Relaxed structures from a DFT study of interstitial N at the 1/2⟨110⟩ 60° dislocation in Ir (Fm-3m)

They can include metastable forms and reference structures, such as a clean host or a free molecule. Learned potentials proposed many of the starting structures, and made any amorphous part.

The defect in the dipole's cell (Ir630N), relaxed in PBEsol with the first 417 atoms held:
631
Lattice="41.2196 0 -0.6772 1.2199 26.5685 0.7014 0 0 8.1259" pbc="T T T"
Ir 22.82 5.698 -0.175
Ir 40.429 3.069 -0.131
Ir 34.148 7.5 -0.118
Ir 38.822 7.468 -0.115
Ir 29.502 7.641 -0.119
Ir 24.94 7.872 -0.109
Ir 20.484 8.04 -0.073
Ir 35.735 9.694 -0.085
Ir 40.367 9.702 -0.11
Ir 31.114 9.81 -0.072
Ir 26.536 10.019 -0.053
Ir 37.292 11.902 -0.063
Ir 16.011 7.983 0.024
Ir 21.998 10.23 -0.01
Ir 28.119 12.183 -0.007
Ir 23.564 12.403 0.025
Ir 17.475 10.246 0.074
Ir 19.005 12.484 0.07
Ir 25.146 14.57 0.064
Ir 15.953 14.682 0.139
Ir 20.551 14.695 0.09
Ir 22.118 16.889 0.12
Ir 12.946 10.178 0.213
Ir 14.444 12.432 0.158
Ir 11.351 14.57 0.23
Ir 11.497 7.925 0.259
Ir 9.859 12.287 0.304
Ir 8.376 9.992 0.387
Ir 5.27 12.09 0.448
Ir 6.76 14.384 0.36
Ir 3.665 16.476 0.445
Ir 2.274 7.549 0.544
Ir 6.922 7.704 0.468
Ir 3.773 9.811 0.503
Ir 2.172 14.21 0.516
Ir 2.463 0.949 0.604
Ir 3.997 3.19 0.607
Ir 0.762 5.301 0.563
Ir 5.506 5.436 0.586
Ir 0.671 11.952 0.553
Ir 7.292 1.122 0.678
Ir 8.803 3.365 0.669
Ir 10.305 5.602 0.677
Ir 12.145 1.304 0.775
Ir 17.028 1.386 0.948
Ir 13.699 3.519 0.879
Ir 21.9 1.357 1.022
Ir 18.641 3.585 1.041
Ir 23.597 3.489 1.104
Ir 15.245 5.711 1.092
Ir 39.614 5.263 1.228
Ir 25.317 5.599 1.183
Ir 20.22 5.746 1.175
Ir 36.484 7.469 1.239
Ir 41.159 7.496 1.235
Ir 31.819 7.558 1.235
Ir 27.206 7.746 1.238
Ir 18.258 8.008 1.315
Ir 22.705 7.995 1.259
Ir 33.421 9.737 1.276
Ir 38.051 9.682 1.26
Ir 28.818 9.905 1.289
Ir 24.265 10.141 1.319
Ir 34.992 11.925 1.309
Ir 39.591 11.913 1.266
Ir 41.104 14.159 1.255
Ir 3.972 20.985 1.343
Ir 19.733 10.259 1.379
Ir 25.842 12.299 1.363
Ir 21.284 12.469 1.398
Ir 22.851 14.649 1.43
Ir 5.482 23.209 1.39
Ir 6.988 25.452 1.382
Ir 13.752 7.978 1.495
Ir 15.216 10.219 1.49
Ir 16.726 12.467 1.462
Ir 13.652 14.636 1.533
Ir 18.251 14.704 1.465
Ir 15.171 16.891 1.512
Ir 19.802 16.921 1.481
Ir 12.038 19.034 1.535
Ir 16.707 19.131 1.51
Ir 21.382 19.122 1.511
Ir 8.789 21.141 1.481
Ir 13.537 21.285 1.504
Ir 18.272 21.353 1.531
Ir 10.291 23.387 1.456
Ir 15.081 23.522 1.514
Ir 11.82 25.629 1.454
Ir 12.154 12.372 1.579
Ir 9.054 14.484 1.645
Ir 10.546 16.768 1.584
Ir 7.398 18.868 1.626
Ir 19.867 23.557 1.579
Ir 16.652 25.742 1.564
Ir 21.483 25.749 1.647
Ir 9.222 7.81 1.74
Ir 10.664 10.097 1.656
Ir 7.565 12.187 1.735
Ir 5.95 16.577 1.71
Ir 6.079 9.893 1.807
Ir 4.466 14.286 1.794
Ir 1.602 3.119 1.934
Ir 3.131 5.362 1.928
Ir 4.603 7.618 1.871
Ir 1.461 9.747 1.895
Ir 2.972 12.011 1.86
Ir 1.386 16.41 1.887
Ir 2.84 18.652 1.851
Ir 4.875 1.031 1.997
Ir 6.399 3.274 1.99
Ir 7.892 5.521 1.958
Ir 9.719 1.218 2.072
Ir 11.224 3.461 2.081
Ir 14.583 1.353 2.225
Ir 19.468 1.397 2.347
Ir 16.165 3.555 2.34
Ir 12.782 5.647 2.277
Ir 21.138 3.581 2.435
Ir 17.706 5.741 2.507
Ir 22.82 5.698 2.534
Ir 40.429 3.069 2.577
Ir 34.148 7.5 2.59
Ir 38.822 7.468 2.594
Ir 29.502 7.641 2.589
Ir 24.94 7.872 2.6
Ir 20.484 8.04 2.636
Ir 35.735 9.694 2.624
Ir 40.367 9.702 2.598
Ir 31.114 9.81 2.636
Ir 37.292 11.902 2.645
Ir 16.011 7.983 2.732
Ir 26.536 10.019 2.656
Ir 21.998 10.23 2.698
Ir 28.119 12.183 2.702
Ir 23.564 12.403 2.733
Ir 3.046 23.114 2.665
Ir 4.559 25.355 2.693
Ir 17.475 10.246 2.783
Ir 19.005 12.484 2.778
Ir 25.146 14.57 2.772
Ir 15.953 14.682 2.848
Ir 20.551 14.695 2.799
Ir 17.486 16.921 2.847
Ir 22.118 16.889 2.828
Ir 6.395 21.055 2.807
Ir 11.166 21.22 2.848
Ir 7.888 23.301 2.78
Ir 12.688 23.464 2.837
Ir 9.407 25.544 2.772
Ir 12.946 10.178 2.922
Ir 14.444 12.432 2.867
Ir 11.351 14.57 2.938
Ir 12.857 16.839 2.896
Ir 9.711 18.96 2.923
Ir 14.371 19.093 2.871
Ir 19.045 19.142 2.863
Ir 15.905 21.333 2.87
Ir 20.639 21.343 2.898
Ir 17.475 23.554 2.904
Ir 14.233 25.7 2.857
Ir 11.497 7.925 2.968
Ir 9.859 12.287 3.013
Ir 8.244 16.68 2.993
Ir 19.07 25.762 2.969
Ir 8.376 9.992 3.096
Ir 6.76 14.384 3.069
Ir 5.106 18.754 3.079
Ir 6.922 7.704 3.177
Ir 3.773 9.811 3.212
Ir 5.27 12.09 3.156
Ir 2.172 14.21 3.225
Ir 3.665 16.476 3.154
Ir 2.463 0.949 3.312
Ir 3.997 3.19 3.316
Ir 0.762 5.301 3.272
Ir 5.506 5.436 3.295
Ir 2.274 7.549 3.253
Ir 0.671 11.952 3.262
Ir 7.292 1.122 3.386
Ir 8.803 3.365 3.377
Ir 10.305 5.602 3.386
Ir 12.145 1.304 3.484
Ir 13.699 3.519 3.587
Ir 17.028 1.386 3.657
Ir 21.9 1.357 3.731
Ir 18.641 3.585 3.749
Ir 23.597 3.489 3.813
Ir 15.245 5.711 3.801
Ir 39.614 5.263 3.937
Ir 25.317 5.599 3.892
Ir 20.22 5.746 3.883
Ir 36.484 7.469 3.947
Ir 41.159 7.496 3.944
Ir 31.819 7.558 3.943
Ir 27.206 7.746 3.947
Ir 18.258 8.008 4.023
Ir 22.705 7.995 3.968
Ir 33.421 9.737 3.985
Ir 38.051 9.682 3.968
Ir 28.818 9.905 3.998
Ir 24.265 10.141 4.028
Ir 34.992 11.925 4.018
Ir 39.591 11.913 3.974
Ir 41.104 14.159 3.963
Ir 19.733 10.259 4.088
Ir 25.842 12.299 4.071
Ir 21.284 12.469 4.106
Ir 22.851 14.649 4.139
Ir 3.972 20.985 4.051
Ir 5.482 23.209 4.098
Ir 6.988 25.452 4.091
Ir 13.752 7.978 4.203
Ir 15.216 10.219 4.199
Ir 16.726 12.467 4.17
Ir 13.652 14.636 4.241
Ir 18.251 14.704 4.174
Ir 15.171 16.891 4.221
Ir 19.802 16.921 4.19
Ir 12.038 19.034 4.244
Ir 16.707 19.132 4.218
Ir 21.382 19.122 4.219
Ir 8.789 21.141 4.19
Ir 13.537 21.285 4.213
Ir 18.272 21.353 4.239
Ir 10.291 23.387 4.164
Ir 15.081 23.522 4.222
Ir 11.82 25.629 4.163
Ir 12.154 12.372 4.288
Ir 10.546 16.768 4.292
Ir 7.398 18.868 4.335
Ir 19.867 23.557 4.287
Ir 16.652 25.742 4.273
Ir 9.222 7.81 4.449
Ir 10.664 10.097 4.365
Ir 7.565 12.187 4.444
Ir 9.054 14.484 4.353
Ir 5.95 16.577 4.419
Ir 21.483 25.749 4.355
Ir 6.079 9.893 4.516
Ir 4.466 14.286 4.503
Ir 1.602 3.119 4.642
Ir 3.131 5.362 4.637
Ir 4.603 7.618 4.579
Ir 1.461 9.747 4.604
Ir 2.972 12.011 4.569
Ir 1.386 16.41 4.595
Ir 2.84 18.652 4.56
Ir 4.875 1.031 4.705
Ir 6.399 3.274 4.699
Ir 7.892 5.521 4.667
Ir 9.719 1.218 4.78
Ir 11.224 3.461 4.79
Ir 14.583 1.353 4.933
Ir 16.165 3.555 5.048
Ir 12.782 5.647 4.985
Ir 19.468 1.397 5.056
Ir 21.138 3.581 5.144
Ir 17.706 5.741 5.216
Ir 22.82 5.698 5.243
Ir 40.429 3.069 5.286
Ir 34.148 7.5 5.299
Ir 38.822 7.468 5.302
Ir 29.502 7.641 5.298
Ir 24.94 7.872 5.308
Ir 20.484 8.04 5.344
Ir 35.735 9.694 5.333
Ir 40.367 9.702 5.307
Ir 31.114 9.81 5.345
Ir 16.011 7.983 5.441
Ir 26.536 10.019 5.365
Ir 21.998 10.23 5.407
Ir 37.292 11.902 5.354
Ir 28.119 12.183 5.411
Ir 23.564 12.403 5.442
Ir 3.046 23.114 5.374
Ir 4.559 25.355 5.402
Ir 17.475 10.246 5.492
Ir 19.005 12.484 5.487
Ir 25.146 14.57 5.481
Ir 20.551 14.695 5.508
Ir 22.118 16.889 5.537
Ir 6.395 21.055 5.516
Ir 7.888 23.301 5.489
Ir 12.688 23.464 5.546
Ir 9.407 25.544 5.481
Ir 12.946 10.178 5.63
Ir 14.444 12.432 5.576
Ir 11.351 14.57 5.647
Ir 15.953 14.682 5.556
Ir 12.857 16.839 5.605
Ir 17.486 16.921 5.556
Ir 9.711 18.96 5.631
Ir 14.371 19.093 5.58
Ir 19.045 19.142 5.572
Ir 11.166 21.22 5.557
Ir 15.905 21.333 5.579
Ir 20.639 21.343 5.607
Ir 17.475 23.554 5.613
Ir 14.233 25.7 5.565
Ir 11.497 7.925 5.676
Ir 9.859 12.287 5.722
Ir 8.244 16.68 5.702
Ir 19.07 25.762 5.678
Ir 8.376 9.992 5.804
Ir 6.76 14.384 5.778
Ir 5.106 18.754 5.788
Ir 6.922 7.704 5.885
Ir 3.773 9.811 5.921
Ir 5.27 12.09 5.865
Ir 2.172 14.21 5.933
Ir 3.665 16.476 5.862
Ir 2.463 0.949 6.021
Ir 3.997 3.19 6.024
Ir 0.762 5.301 5.981
Ir 5.506 5.436 6.003
Ir 2.274 7.549 5.961
Ir 0.671 11.952 5.971
Ir 7.292 1.122 6.095
Ir 8.803 3.365 6.086
Ir 10.305 5.602 6.094
Ir 12.145 1.304 6.192
Ir 13.699 3.519 6.296
Ir 17.028 1.386 6.366
Ir 21.9 1.357 6.439
Ir 23.597 3.489 6.521
Ir 18.641 3.585 6.458
Ir 15.245 5.711 6.509
Ir 39.614 5.263 6.645
Ir 25.317 5.599 6.6
Ir 20.22 5.746 6.592
Ir 36.484 7.469 6.656
Ir 41.159 7.496 6.652
Ir 31.819 7.558 6.652
Ir 27.206 7.746 6.655
Ir 18.258 8.008 6.732
Ir 22.705 7.995 6.677
Ir 33.421 9.737 6.694
Ir 38.051 9.682 6.677
Ir 28.818 9.905 6.707
Ir 24.265 10.141 6.737
Ir 34.992 11.925 6.726
Ir 39.591 11.913 6.683
Ir 41.104 14.159 6.672
Ir 19.733 10.259 6.796
Ir 25.842 12.299 6.78
Ir 21.284 12.469 6.815
Ir 22.851 14.649 6.848
Ir 3.972 20.985 6.76
Ir 5.482 23.209 6.807
Ir 6.988 25.452 6.799
Ir 13.752 7.978 6.912
Ir 15.216 10.219 6.908
Ir 16.726 12.467 6.879
Ir 18.251 14.704 6.882
Ir 15.171 16.891 6.929
Ir 19.802 16.921 6.899
Ir 16.707 19.132 6.927
Ir 21.382 19.122 6.928
Ir 8.789 21.141 6.899
Ir 13.537 21.285 6.922
Ir 18.272 21.353 6.948
Ir 10.291 23.387 6.873
Ir 15.081 23.522 6.931
Ir 11.82 25.629 6.871
Ir 12.154 12.372 6.997
Ir 13.652 14.636 6.95
Ir 10.546 16.768 7.001
Ir 7.398 18.868 7.043
Ir 12.038 19.034 6.952
Ir 19.867 23.557 6.996
Ir 16.652 25.742 6.982
Ir 10.664 10.097 7.074
Ir 9.054 14.484 7.062
Ir 5.95 16.577 7.128
Ir 21.483 25.749 7.064
Ir 9.222 7.81 7.158
Ir 6.079 9.893 7.224
Ir 7.565 12.187 7.153
Ir 4.466 14.286 7.211
Ir 3.131 5.362 7.346
Ir 4.603 7.618 7.288
Ir 1.461 9.747 7.313
Ir 2.972 12.011 7.277
Ir 1.386 16.41 7.304
Ir 2.84 18.652 7.269
Ir 4.875 1.031 7.414
Ir 1.602 3.119 7.351
Ir 6.399 3.274 7.407
Ir 7.892 5.521 7.376
Ir 9.719 1.218 7.489
Ir 11.224 3.461 7.498
Ir 14.583 1.353 7.642
Ir 12.782 5.647 7.694
Ir 19.468 1.397 7.765
Ir 16.165 3.555 7.757
Ir 21.138 3.581 7.852
Ir 17.706 5.741 7.925
Ir 3.046 23.114 8.083
Ir 4.559 25.355 8.11
Ir 6.395 21.055 8.225
Ir 7.888 23.301 8.198
Ir 9.407 25.544 8.19
Ir 12.857 16.839 8.313
Ir 17.486 16.921 8.265
Ir 9.711 18.96 8.34
Ir 14.371 19.093 8.289
Ir 19.045 19.142 8.28
Ir 11.166 21.22 8.266
Ir 15.905 21.333 8.287
Ir 20.639 21.343 8.316
Ir 12.688 23.464 8.254
Ir 17.475 23.554 8.321
Ir 14.233 25.7 8.274
Ir 8.244 16.68 8.411
Ir 19.07 25.762 8.387
Ir 5.106 18.754 8.497
Ir 34.036 0.87 -0.25
Ir 29.19 1.041 -0.284
Ir 24.333 1.263 -0.314
Ir 38.866 0.866 -0.178
Ir 35.648 3.057 -0.186
Ir 30.857 3.163 -0.218
Ir 26.026 3.377 -0.238
Ir 32.511 5.318 -0.159
Ir 27.737 5.493 -0.17
Ir 37.247 5.256 -0.138
Ir 38.822 14.135 -0.054
Ir 40.336 16.376 -0.076
Ir 41.802 18.618 -0.058
Ir 32.692 11.979 -0.033
Ir 34.263 14.151 0.002
Ir 29.705 14.342 0.034
Ir 35.815 16.357 0.022
Ir 31.276 16.488 0.078
Ir 26.72 16.738 0.107
Ir 32.845 18.606 0.149
Ir 37.293 18.593 0.096
Ir 28.328 18.893 0.155
Ir 23.709 19.073 0.159
Ir 35.42 20.855 0.25
Ir 30.117 21.035 0.212
Ir 25.368 21.239 0.206
Ir 40.282 20.882 0.298
Ir 27.037 23.381 0.276
Ir 28.72 25.501 0.342
Ir 23.888 25.697 0.314
Ir 36.971 23.042 0.383
Ir 31.799 23.214 0.424
Ir 33.624 25.272 0.379
Ir 41.81 23.079 0.492
Ir 38.517 25.238 0.454
Ir 31.613 0.931 1.086
Ir 36.444 0.85 1.136
Ir 26.762 1.154 1.055
Ir 28.446 3.269 1.122
Ir 33.256 3.09 1.15
Ir 38.037 3.052 1.194
Ir 34.879 5.273 1.204
Ir 30.133 5.394 1.189
Ir 30.399 12.067 1.334
Ir 36.544 14.128 1.333
Ir 38.076 16.358 1.334
Ir 2.144 25.284 1.277
Ir 31.982 14.228 1.373
Ir 27.428 14.463 1.404
Ir 33.553 16.38 1.412
Ir 29.005 16.625 1.45
Ir 39.542 18.614 1.395
Ir 24.422 16.825 1.468
Ir 35.065 18.57 1.474
Ir 30.605 18.777 1.505
Ir 26.027 18.997 1.513
Ir 32.647 20.912 1.555
Ir 37.849 20.865 1.606
Ir 27.747 21.15 1.569
Ir 22.996 21.306 1.553
Ir 29.416 23.274 1.646
Ir 24.636 23.469 1.613
Ir 34.372 23.034 1.666
Ir 31.143 25.397 1.723
Ir 26.3 25.609 1.684
Ir 39.381 23.056 1.775
Ir 36.05 25.213 1.765
Ir 0.059 0.893 1.91
Ir 40.935 25.25 1.865
Ir 29.183 1.05 2.423
Ir 24.334 1.263 2.396
Ir 34.029 0.867 2.46
Ir 38.861 0.86 2.529
Ir 35.645 3.056 2.524
Ir 30.858 3.159 2.492
Ir 26.028 3.377 2.471
Ir 32.51 5.32 2.549
Ir 27.738 5.494 2.539
Ir 1.506 20.933 2.453
Ir 37.246 5.255 2.57
Ir 40.337 16.376 2.632
Ir 41.801 18.62 2.65
Ir 32.692 11.978 2.676
Ir 34.266 14.14 2.71
Ir 38.822 14.134 2.654
Ir 29.705 14.344 2.743
Ir 35.817 16.352 2.734
Ir 31.278 16.495 2.785
Ir 26.72 16.737 2.815
Ir 32.848 18.62 2.84
Ir 37.293 18.604 2.807
Ir 28.327 18.894 2.862
Ir 23.709 19.073 2.867
Ir 35.244 20.868 2.933
Ir 30.156 21.041 2.915
Ir 25.36 21.237 2.914
Ir 40.278 20.887 3.004
Ir 31.898 23.142 3.006
Ir 27.004 23.38 2.98
Ir 22.252 23.53 2.954
Ir 23.888 25.697 3.023
Ir 36.878 23.015 3.069
Ir 33.62 25.258 3.089
Ir 28.718 25.502 3.05
Ir 41.836 23.079 3.199
Ir 38.488 25.22 3.156
Ir 36.442 0.849 3.839
Ir 31.617 0.927 3.793
Ir 26.762 1.154 3.764
Ir 28.445 3.269 3.837
Ir 33.254 3.09 3.86
Ir 38.036 3.051 3.902
Ir 34.879 5.274 3.912
Ir 30.133 5.395 3.896
Ir 30.399 12.067 4.042
Ir 36.544 14.127 4.043
Ir 38.076 16.358 4.041
Ir 2.153 25.287 3.985
Ir 31.982 14.229 4.081
Ir 27.427 14.463 4.113
Ir 33.553 16.382 4.112
Ir 39.543 18.615 4.103
Ir 29.005 16.624 4.157
Ir 24.422 16.825 4.176
Ir 35.065 18.573 4.192
Ir 30.604 18.775 4.206
Ir 26.027 18.997 4.22
Ir 32.654 20.901 4.239
Ir 37.85 20.87 4.315
Ir 27.745 21.149 4.266
Ir 22.998 21.306 4.263
Ir 29.417 23.272 4.331
Ir 24.635 23.47 4.327
Ir 34.362 23.018 4.386
Ir 31.143 25.394 4.419
Ir 26.301 25.607 4.392
Ir 39.404 23.055 4.464
Ir 36.044 25.207 4.472
Ir 0.06 0.895 4.617
Ir 40.944 25.254 4.568
Ir 29.19 1.041 5.126
Ir 24.332 1.262 5.105
Ir 34.033 0.865 5.168
Ir 38.869 0.867 5.238
Ir 35.645 3.057 5.232
Ir 30.857 3.164 5.2
Ir 26.027 3.376 5.179
Ir 27.738 5.493 5.248
Ir 1.512 20.931 5.165
Ir 32.511 5.319 5.257
Ir 37.246 5.256 5.278
Ir 40.336 16.377 5.341
Ir 32.692 11.979 5.385
Ir 38.822 14.134 5.363
Ir 34.264 14.15 5.418
Ir 35.816 16.354 5.443
Ir 41.802 18.618 5.358
Ir 29.704 14.343 5.453
Ir 31.276 16.489 5.492
Ir 26.719 16.736 5.523
Ir 32.843 18.597 5.531
Ir 37.296 18.595 5.507
Ir 28.327 18.893 5.572
Ir 23.71 19.073 5.575
Ir 35.403 20.868 5.624
Ir 30.088 21.023 5.612
Ir 25.369 21.239 5.622
Ir 31.799 23.177 5.601
Ir 40.288 20.879 5.712
Ir 27.037 23.381 5.684
Ir 22.25 23.53 5.663
Ir 23.887 25.696 5.732
Ir 36.998 23.035 5.76
Ir 33.615 25.26 5.798
Ir 28.722 25.501 5.759
Ir 41.809 23.08 5.906
Ir 38.524 25.239 5.858
Ir 31.616 0.928 6.501
Ir 26.762 1.153 6.472
Ir 28.449 3.264 6.543
Ir 36.464 0.866 6.55
Ir 33.253 3.093 6.568
Ir 38.048 3.062 6.612
Ir 34.88 5.273 6.621
Ir 30.133 5.395 6.606
Ir 2.145 25.284 6.693
Ir 30.4 12.069 6.751
Ir 36.544 14.126 6.751
Ir 31.982 14.229 6.79
Ir 27.425 14.456 6.821
Ir 33.552 16.387 6.827
Ir 38.075 16.358 6.752
Ir 39.542 18.614 6.813
Ir 28.999 16.611 6.865
Ir 24.423 16.825 6.885
Ir 35.062 18.595 6.893
Ir 30.596 18.76 6.919
Ir 26.026 18.997 6.929
Ir 32.466 20.731 6.939
Ir 37.853 20.86 7.025
Ir 27.74 21.147 6.983
Ir 23.001 21.306 6.971
Ir 24.642 23.469 7.032
N 32.89 22.59 7.079
Ir 34.728 23.092 7.097
Ir 29.428 23.273 7.05
Ir 31.147 25.396 7.128
Ir 26.302 25.607 7.101
Ir 39.376 23.056 7.182
Ir 36.126 25.262 7.186
Ir 0.059 0.894 7.326
Ir 40.939 25.253 7.28
Ir 1.495 20.933 7.87
Ir 22.251 23.53 8.371

The defect in the perfect supercell (Ir243N), relaxed in PBEsol with the first 33 atoms held:
244
Lattice="21.1117 0 1.3543 11.7287 19.9043 1.3543 0 0 8.1259" pbc="T T T"
Ir 5.473 4.423 1.354
Ir 8.601 8.846 1.354
Ir 4.692 6.635 2.709
Ir 6.255 8.846 2.709
Ir 25.021 8.846 2.709
Ir 12.511 11.058 2.709
Ir 21.894 11.058 2.709
Ir 18.766 13.27 2.709
Ir 5.473 4.423 4.063
Ir 8.601 8.846 4.063
Ir 22.676 8.846 4.063
Ir 19.548 11.058 4.063
Ir 16.42 13.27 4.063
Ir 4.692 6.635 5.417
Ir 6.255 8.846 5.417
Ir 25.021 8.846 5.417
Ir 12.511 11.058 5.417
Ir 21.894 11.058 5.417
Ir 18.766 13.27 5.417
Ir 5.473 4.423 6.772
Ir 8.601 8.846 6.772
Ir 22.676 8.846 6.772
Ir 19.548 11.058 6.772
Ir 16.42 13.27 6.772
Ir 4.692 6.635 8.126
Ir 6.255 8.846 8.126
Ir 25.021 8.846 8.126
Ir 12.511 11.058 8.126
Ir 21.894 11.058 8.126
Ir 18.766 13.27 8.126
Ir 22.676 8.846 9.48
Ir 19.548 11.058 9.48
Ir 16.42 13.27 9.48
Ir 13.28 2.219 1.349
Ir 14.841 4.474 1.325
Ir 2.35 0 1.355
Ir 7.031 -0.001 1.353
Ir 3.91 2.213 1.355
Ir 8.595 2.213 1.356
Ir 17.997 2.22 1.352
Ir 10.16 4.426 1.353
Ir 7.036 6.635 1.355
Ir 11.725 6.638 1.355
Ir 16.423 6.652 1.351
Ir 13.291 8.852 1.355
Ir 10.166 11.052 1.356
Ir 14.857 11.06 1.355
Ir 11.732 13.265 1.356
Ir 13.295 15.478 1.355
Ir 28.268 19.818 2.548
Ir 4.693 -0.001 2.708
Ir 9.365 -0.001 2.709
N 15.613 0.572 2.71
Ir 1.569 2.213 2.708
Ir 6.253 2.212 2.708
Ir 10.94 2.214 2.709
Ir 20.334 2.213 2.709
Ir 15.636 2.461 2.709
Ir 3.129 4.425 2.709
Ir 7.818 4.425 2.71
Ir 12.506 4.429 2.709
Ir 21.898 4.425 2.709
Ir 17.235 4.474 2.709
Ir 9.381 6.635 2.709
Ir 23.459 6.636 2.709
Ir 14.07 6.652 2.709
Ir 18.778 6.655 2.709
Ir 10.946 8.845 2.708
Ir 15.639 8.853 2.709
Ir 20.336 8.856 2.708
Ir 7.82 11.054 2.709
Ir 17.203 11.06 2.709
Ir 26.585 11.056 2.709
Ir 9.386 13.262 2.709
Ir 14.076 13.268 2.709
Ir 23.456 13.265 2.709
Ir 28.15 13.263 2.71
Ir 10.951 15.475 2.709
Ir 15.64 15.479 2.709
Ir 20.325 15.477 2.709
Ir 25.014 15.47 2.708
Ir 29.719 15.464 2.705
Ir 12.517 17.69 2.709
Ir 17.201 17.692 2.709
Ir 21.878 17.684 2.707
Ir 26.581 17.677 2.708
Ir 31.287 17.685 2.711
Ir 23.404 19.902 2.68
Ir 2.358 -0.001 4.059
Ir 7.031 -0.001 4.065
Ir 11.676 0 4.092
Ir 3.91 2.212 4.063
Ir 8.595 2.213 4.063
Ir 13.281 2.22 4.068
Ir 17.997 2.221 4.064
Ir 10.16 4.426 4.065
Ir 19.555 4.434 4.064
Ir 14.84 4.474 4.092
Ir 7.036 6.636 4.063
Ir 11.725 6.638 4.062
Ir 21.115 6.638 4.063
Ir 16.422 6.652 4.067
Ir 13.291 8.852 4.063
Ir 17.987 8.853 4.063
Ir 10.167 11.052 4.062
Ir 14.857 11.06 4.063
Ir 24.24 11.057 4.063
Ir 11.732 13.265 4.062
Ir 21.105 13.261 4.064
Ir 25.803 13.264 4.064
Ir 13.296 15.478 4.062
Ir 17.983 15.479 4.063
Ir 22.659 15.463 4.063
Ir 27.367 15.473 4.063
Ir 24.203 17.643 4.064
Ir 14.86 17.69 4.063
Ir 19.541 17.689 4.064
Ir 28.942 17.666 4.063
Ir 25.567 19.822 4.063
Ir 11.743 19.902 4.068
Ir 30.521 19.901 4.064
Ir 4.689 -0.001 5.416
Ir 1.569 2.213 5.418
Ir 6.252 2.212 5.417
Ir 10.937 2.214 5.419
Ir 15.639 2.22 5.42
Ir 20.34 2.214 5.419
Ir 3.131 4.425 5.417
Ir 7.816 4.425 5.417
Ir 12.505 4.432 5.42
Ir 17.206 4.431 5.419
Ir 21.896 4.425 5.417
Ir 9.38 6.636 5.418
Ir 18.769 6.641 5.419
Ir 23.46 6.636 5.418
Ir 14.068 6.658 5.426
Ir 10.946 8.846 5.417
Ir 20.331 8.848 5.418
Ir 15.637 8.854 5.418
Ir 7.819 11.054 5.418
Ir 17.203 11.061 5.418
Ir 26.584 11.055 5.418
Ir 9.389 13.254 5.414
Ir 14.075 13.27 5.417
Ir 23.456 13.265 5.418
Ir 28.15 13.262 5.416
Ir 10.954 15.472 5.416
Ir 15.639 15.479 5.417
Ir 20.325 15.477 5.418
Ir 25.014 15.47 5.418
Ir 29.719 15.465 5.421
Ir 12.519 17.688 5.417
Ir 17.201 17.692 5.418
Ir 21.879 17.685 5.421
Ir 26.581 17.674 5.42
Ir 31.286 17.684 5.416
Ir 28.268 19.817 5.579
Ir 2.358 -0.001 6.776
Ir 7.017 -0.001 6.772
Ir 11.711 -0.002 6.771
Ir 16.422 -0.001 6.772
Ir 3.911 2.213 6.771
Ir 8.595 2.213 6.772
Ir 13.292 2.21 6.772
Ir 17.99 2.218 6.771
Ir 10.162 4.424 6.772
Ir 14.853 4.441 6.772
Ir 19.554 4.428 6.772
Ir 7.037 6.636 6.771
Ir 11.726 6.64 6.771
Ir 16.423 6.644 6.772
Ir 21.115 6.637 6.772
Ir 13.287 8.866 6.772
Ir 17.985 8.851 6.772
Ir 10.167 11.053 6.772
Ir 14.857 11.063 6.772
Ir 24.239 11.055 6.772
Ir 11.731 13.264 6.772
Ir 21.11 13.268 6.772
Ir 25.803 13.265 6.772
Ir 13.296 15.478 6.772
Ir 17.981 15.48 6.773
Ir 22.672 15.476 6.774
Ir 27.368 15.467 6.774
Ir 28.949 17.639 6.789
Ir 14.858 17.691 6.772
Ir 19.541 17.692 6.774
Ir 24.234 17.686 6.773
Ir 11.765 19.9 6.772
Ir 21.087 19.901 6.78
Ir 25.796 19.9 6.773
Ir 30.547 19.902 6.789
Ir 0.015 -0.002 8.122
Ir 4.69 0 8.128
Ir 18.819 -0.001 8.11
Ir 1.568 2.214 8.126
Ir 6.253 2.212 8.127
Ir 10.936 2.214 8.124
Ir 15.639 2.22 8.123
Ir 20.341 2.214 8.124
Ir 3.128 4.425 8.126
Ir 7.815 4.424 8.126
Ir 12.506 4.432 8.124
Ir 17.205 4.431 8.125
Ir 21.897 4.425 8.126
Ir 9.38 6.636 8.126
Ir 18.768 6.64 8.124
Ir 23.46 6.636 8.126
Ir 14.068 6.658 8.118
Ir 10.946 8.846 8.126
Ir 20.331 8.848 8.126
Ir 15.637 8.854 8.125
Ir 7.819 11.054 8.126
Ir 17.203 11.061 8.126
Ir 26.585 11.053 8.126
Ir 9.389 13.254 8.131
Ir 14.075 13.269 8.126
Ir 23.457 13.266 8.126
Ir 28.15 13.261 8.126
Ir 29.728 15.443 8.126
Ir 10.953 15.472 8.127
Ir 15.637 15.479 8.126
Ir 20.326 15.479 8.126
Ir 25.019 15.473 8.126
Ir 12.518 17.688 8.127
Ir 17.197 17.69 8.126
Ir 21.887 17.687 8.127
Ir 26.581 17.684 8.126
Ir 31.294 17.678 8.127
Ir 19.554 4.433 9.48
Ir 21.115 6.638 9.48
Ir 17.986 8.852 9.48
Ir 24.239 11.055 9.48
Ir 21.11 13.268 9.48
Ir 25.803 13.265 9.481
Ir 17.982 15.479 9.48
Ir 22.671 15.476 9.479
Ir 27.37 15.468 9.478
Ir 28.951 17.641 9.464
Ir 14.859 17.69 9.482
Ir 19.54 17.691 9.48
Ir 24.233 17.686 9.48
Ir 21.088 19.902 9.473
Ir 25.796 19.897 9.478
